Relaxed surfaces of IrGeAs (Pmn21)

Miller indices refer to the conventional cell with roughly a = 2.9 Å, b = 5.5 Å, c = 6.3 Å. A slab's termination, or an adsorbate's site, needn't be the most stable one. Unless it was free, the lattice is the bulk crystal's, which may come from another functional.

A (110) slab (10 As, 10 Ge and 10 Ir atoms), relaxed in r2SCAN:
30
Lattice="6.2627 0 0 0 6.2791 0 0 0 25.6103" pbc="T T F"
As 3.956 3.331 7.027
Ge 5.366 0.213 7.365
Ir 6.166 2.476 7.706
Ir 3.19 5.531 7.711
As 0.843 4.737 7.846
Ge 2.246 1.6 7.861
Ge 5.419 1.703 9.833
As 3.974 4.787 9.801
Ir 3.145 0.838 10.244
Ir 0.055 4.067 10.17
As 0.842 0.04 10.63
Ge 2.295 3.14 10.598
Ge 5.432 3.087 12.372
As 3.956 6.182 12.382
Ir 3.166 2.212 12.822
Ir 0.035 5.397 12.788
As 0.824 1.427 13.229
Ge 2.301 4.523 13.238
As 3.973 1.29 14.98
Ge 5.426 4.469 15.012
Ir 0.014 0.492 15.366
Ir 3.187 3.542 15.441
As 0.843 2.822 15.809
Ge 2.287 5.906 15.777
Ge 5.377 6.01 17.749
As 3.974 2.872 17.765
Ir 0.058 2.078 17.899
Ir 3.035 5.133 17.905
Ge 2.234 1.117 18.246
As 0.825 4.278 18.583

A (100) slab (20 As, 20 Ge and 20 Ir atoms), relaxed in r2SCAN:
60
Lattice="6.2627 0 0 0 11.0888 0 0 0 29.0569" pbc="T T F"
As 3.962 7.921 7.006
Ir 6.187 6.953 7.24
Ge 2.203 6.106 7.318
Ge 5.383 5.077 8.494
As 0.833 8.755 8.518
As 0.908 3.221 8.555
Ir 3.191 9.49 8.704
Ir 3.052 4.282 8.763
Ge 5.353 10.588 8.826
As 3.951 2.313 9.926
Ge 2.304 0.404 9.965
Ir 0.033 1.392 10.055
Ge 2.281 6.016 10.218
Ir 0.026 7.014 10.177
As 3.977 7.83 10.184
As 0.856 3.207 11.514
Ge 5.45 5.068 11.532
Ir 3.187 4.067 11.592
As 0.807 8.829 11.598
Ir 3.14 9.7 11.614
Ge 5.397 10.68 11.635
Ge 2.286 0.46 13.031
As 3.962 2.288 13.037
Ir 0.025 1.423 13.055
Ge 2.293 5.972 13.065
Ir 0.027 6.961 13.057
As 3.947 7.845 13.066
As 0.824 3.244 14.521
Ir 3.158 4.126 14.518
Ge 5.42 5.098 14.494
As 0.824 8.788 14.536
Ir 3.158 9.67 14.538
Ge 5.42 10.643 14.562
Ge 2.293 0.428 15.992
Ir 0.027 1.416 15.999
As 3.947 2.3 15.99
Ge 2.286 6.005 16.026
Ir 0.025 6.968 16.002
As 3.962 7.832 16.02
Ir 3.14 4.156 17.443
Ge 5.397 5.136 17.422
As 0.807 3.285 17.459
As 0.856 8.751 17.543
Ir 3.187 9.611 17.465
Ge 5.45 10.613 17.525
Ge 2.281 0.472 18.839
Ir 0.026 1.469 18.88
As 3.977 2.285 18.873
Ir 0.033 6.936 19.002
Ge 2.304 5.948 19.092
As 3.951 7.858 19.131
Ge 5.353 5.044 20.231
Ir 3.052 9.826 20.294
Ir 3.191 3.945 20.353
As 0.833 3.211 20.539
As 0.908 8.766 20.501
Ge 5.383 10.621 20.563
Ge 2.203 0.562 21.739
Ir 6.187 1.408 21.817
As 3.962 2.377 22.051

A (011) slab (8 As, 8 Ge and 8 Ir atoms), relaxed in r2SCAN with the first 10 atoms held:
24
Lattice="2.9474 0 0 0 8.3643 0 0 0 30.6461" pbc="T T F"
As 1.474 8.261 12.397
Ir 0 1.706 13.238
Ir 1.474 5.931 13.286
Ge 1.474 3.595 14.058
As 0 6.546 15.184
Ge 0 0.656 15.463
As 1.474 3.572 16.548
Ir 1.474 1.241 17.438
Ir 0 5.381 17.389
Ge 1.474 7.27 18.21
Ge 0 0.547 7.748
As 1.474 4.543 8.259
Ir 1.474 2.213 9.1
Ir 0 6.363 9.109
Ge 1.474 8.196 9.976
As 0 2.843 10.99
Ge 0 5.298 11.311
As 0 1.879 19.365
Ge 0 4.366 19.664
As 1.474 7.283 20.629
Ir 0 0.607 21.578
Ir 1.474 5.027 21.62
Ge 1.474 2.602 22.254
As 0 6.599 23.083

A (001) slab (4 As, 4 Ge and 4 Ir atoms), relaxed in r2SCAN with the first 6 atoms held:
12
Lattice="2.9474 0 0 0 5.5444 0 0 0 25.3815" pbc="T T F"
Ge 1.474 0.448 10.291
Ir 0 4.126 11.162
As 1.474 2.297 11.959
Ge 0 5.096 13.423
Ir 1.474 1.418 14.293
As 0 3.247 15.09
Ge 0 5.201 7.082
Ir 1.474 1.427 8.159
As 0 3.312 8.76
Ge 1.474 0.458 16.6
Ir 0 4.039 17.288
As 1.474 2.33 18.318
